Relaxed point defects in Al6AsP5 (P31m)

Each is one defect in a periodic cell, named by the atoms that it adds and removes. Nearby atoms may have rearranged, and its site needn't be the most stable one. Unless it was free, the lattice is the bulk crystal's, which may come from another functional.

Si in place of one P atom (Al36As6P29Si, charge +1), relaxed in HSE06:
72
Lattice="10.0842 5.8221 0 0 11.6442 0 0 0 12.7624" pbc="T T T"
Al 3.361 9.701 0.006
Si 0.124 4.031 2.281
P 6.719 3.892 2.381
As 3.263 5.765 2.372
P 6.718 7.793 2.372
P 3.34 9.643 2.389
As 6.684 11.639 2.372
As 0.042 11.663 2.363
P 3.423 13.513 2.375
P 10.049 13.57 2.38
Al 5.631 5.789 3.222
Al 2.162 7.779 3.226
Al 5.543 9.667 3.227
Al 2.335 11.602 3.226
Al 5.601 13.627 3.221
Al 8.916 15.477 3.221
Al 2.284 3.648 3.323
Al 8.917 11.652 3.276
Al 8.852 7.627 3.352
P 5.624 5.832 5.58
P 2.228 7.777 5.587
P 5.588 9.702 5.592
P 2.272 11.644 5.591
P 8.96 11.668 5.628
P 5.609 13.614 5.589
P 8.957 15.531 5.584
P 2.269 3.852 5.651
P 8.959 7.779 5.653
Al 3.373 5.837 6.328
Al 0.028 11.63 6.345
Al 6.707 11.653 6.344
Al 0.015 3.916 6.398
Al 6.727 3.892 6.406
Al 0 7.781 6.398
Al 6.697 7.778 6.412
Al 3.358 9.696 6.404
Al 3.392 13.562 6.424
P 0.003 3.89 8.766
P 6.723 3.887 8.78
As 3.372 5.833 8.768
P 0.001 7.78 8.766
P 6.716 7.766 8.779
P 3.357 9.695 8.778
As 0.011 11.641 8.784
As 6.706 11.642 8.778
P 3.379 13.56 8.783
Al 2.238 3.829 9.539
Al 9.01 11.666 9.549
Al 5.661 5.826 9.598
Al 2.207 7.812 9.588
Al 8.937 7.817 9.561
Al 5.567 9.658 9.596
Al 2.307 11.636 9.6
Al 5.584 13.639 9.598
Al 8.935 15.484 9.596
P 2.278 3.872 11.898
P 8.963 7.8 11.934
P 8.972 11.688 11.908
P 5.627 5.847 11.98
P 2.231 7.786 11.965
P 5.593 9.709 11.971
P 2.272 11.652 11.975
P 5.609 13.618 11.97
P 8.964 15.538 11.975
Al 0.033 3.929 12.627
Al 0.009 0.032 12.658
Al 3.355 5.824 12.663
Al 6.74 7.79 12.737
Al 6.733 11.657 12.678
Al 3.374 1.952 12.751
Al 6.728 3.899 12.76
Al 10.081 13.594 12.752

Si in place of one P atom (Al36As6P29Si, atomic moments summing to 0.4 μB), relaxed in HSE06:
72
Lattice="10.0842 5.8221 0 0 11.6442 0 0 0 12.7624" pbc="T T T"
Al 3.37 1.958 0
Al 6.728 3.896 0.007
Al 3.361 9.711 0.01
Al 10.082 13.592 0.003
Si 0.032 3.924 2.333
As 0.013 0.011 2.381
P 6.724 3.888 2.389
As 3.332 5.793 2.389
P 6.721 7.778 2.384
P 3.345 9.675 2.389
As 6.684 11.649 2.379
P 3.402 13.542 2.38
P 10.063 13.576 2.388
Al 5.653 5.816 3.209
Al 2.188 7.791 3.209
Al 5.555 9.663 3.21
Al 2.311 11.628 3.209
Al 8.946 11.649 3.245
Al 5.585 13.634 3.213
Al 8.934 15.48 3.21
Al 2.256 3.736 3.261
Al 8.91 7.76 3.29
P 2.259 3.87 5.622
P 5.625 5.836 5.58
P 2.232 7.784 5.583
P 8.956 7.784 5.635
P 5.594 9.706 5.585
P 2.266 11.654 5.583
P 8.968 11.672 5.614
P 5.603 13.616 5.586
P 8.96 15.529 5.582
Al 3.371 5.838 6.323
Al 0.015 11.645 6.329
Al 6.716 11.658 6.33
Al 0.01 3.909 6.39
Al 6.728 3.895 6.394
Al 0.002 7.78 6.395
Al 6.71 7.778 6.401
Al 3.36 9.709 6.391
Al 3.378 13.583 6.404
P 0.003 3.886 8.766
P 6.725 3.885 8.774
As 3.368 5.83 8.77
P 0.004 7.774 8.768
P 6.715 7.766 8.773
P 3.358 9.7 8.773
As 0.007 11.642 8.775
As 6.712 11.643 8.774
P 3.372 13.572 8.774
Al 2.228 3.833 9.561
Al 5.662 5.826 9.595
Al 2.211 7.813 9.593
Al 8.934 7.814 9.565
Al 5.57 9.658 9.596
Al 2.302 11.643 9.595
Al 9.016 11.657 9.561
Al 5.58 13.639 9.593
Al 8.938 15.483 9.595
P 2.262 3.879 11.921
P 8.957 7.79 11.931
P 8.975 11.68 11.921
P 5.626 5.841 11.971
P 2.235 7.788 11.969
P 5.595 9.708 11.971
P 2.265 11.658 11.969
P 5.604 13.618 11.964
P 8.963 15.532 11.971
Al 0.003 0.026 12.684
Al 0.015 3.911 12.686
Al 3.362 5.825 12.689
Al 6.734 11.661 12.69
Al 6.737 7.782 12.758
